Relaxed crystal structures

Tc2BH (P63/mmc), relaxed in r2SCAN:
{"group": "P6_3/mmc", "cell": {"a": 2.892, "c": 10.141}, "sites": [["Tc", "4f", "1/3", "2/3", 0.6087], ["B", "2c", "1/3", "2/3", 0.25], ["H", "2a", 0, 0, 0]]}

Tc2BH (P-3m1), relaxed in r2SCAN:
{"group": "P-3m1", "cell": {"a": 2.917, "c": 5.058}, "sites": [["Tc", "2d", "1/3", "2/3", 0.2601], ["B", "1a", 0, 0, 0], ["H", "1b", 0, 0, 0.5]]}

Tc2BH (R-3m), relaxed in r2SCAN:
{"group": "R-3m", "cell": {"a": 2.933, "c": 14.724}, "sites": [["Tc", "6c", 0, 0, 0.2419], ["B", "3a", 0, 0, 0], ["H", "3b", 0, 0, 0.5]]}

Tc2BeB (Amm2), relaxed in r2SCAN:
{"group": "Amm2", "cell": {"a": 3.112, "b": 3.044, "c": 8.59}, "sites": [["Tc", "2a", 0, 0, 0.146], ["Tc", "2b", 0.5, 0, 0.8621], ["B", "2a", 0, 0, 0.4373], ["Be", "2b", 0.5, 0, 0.572]]}

Tc2CH (P63/mmc), relaxed in r2SCAN:
{"group": "P6_3/mmc", "cell": {"a": 2.884, "c": 9.884}, "sites": [["Tc", "4f", "1/3", "2/3", 0.6135], ["C", "2c", "1/3", "2/3", 0.25], ["H", "2a", 0, 0, 0]]}

Tc2RuC (P-6m2), relaxed in r2SCAN:
{"group": "P-6m2", "cell": {"a": 2.807, "c": 6.958}, "sites": [["Tc", "2h", "1/3", "2/3", 0.1966], ["Ru", "1f", "2/3", "1/3", 0.5], ["C", "1e", "2/3", "1/3", 0]]}

Tc2RuC (P-3m1), relaxed in r2SCAN:
{"group": "P-3m1", "cell": {"a": 2.802, "c": 13.964}, "sites": [["Tc", "2d", "1/3", "2/3", 0.0761], ["Tc", "2d", "1/3", "2/3", 0.2732], ["Ru", "2d", "1/3", "2/3", 0.5771], ["C", "2d", "1/3", "2/3", 0.8244]]}

Tc2BH (Cmcm), relaxed in r2SCAN:
{"group": "Cmcm", "cell": {"a": 2.91, "b": 17.028, "c": 2.91}, "sites": [["Tc", "4c", 0, 0.0748, 0.25], ["Tc", "4c", 0, 0.3057, 0.25], ["B", "4c", 0, 0.4684, 0.25], ["H", "4c", 0, 0.1916, 0.25]]}

Tc2RuC (P63/mmc), relaxed in r2SCAN:
{"group": "P6_3/mmc", "cell": {"a": 2.796, "c": 14.079}, "sites": [["Tc", "4f", "1/3", "2/3", 0.1528], ["Ru", "2a", 0, 0, 0], ["C", "2b", 0, 0, 0.25]]}

Tc2OsC (P63/mmc), relaxed in r2SCAN:
{"group": "P6_3/mmc", "cell": {"a": 2.825, "c": 13.821}, "sites": [["Tc", "4f", "1/3", "2/3", 0.095], ["Os", "2b", 0, 0, 0.25], ["C", "2a", 0, 0, 0]]}
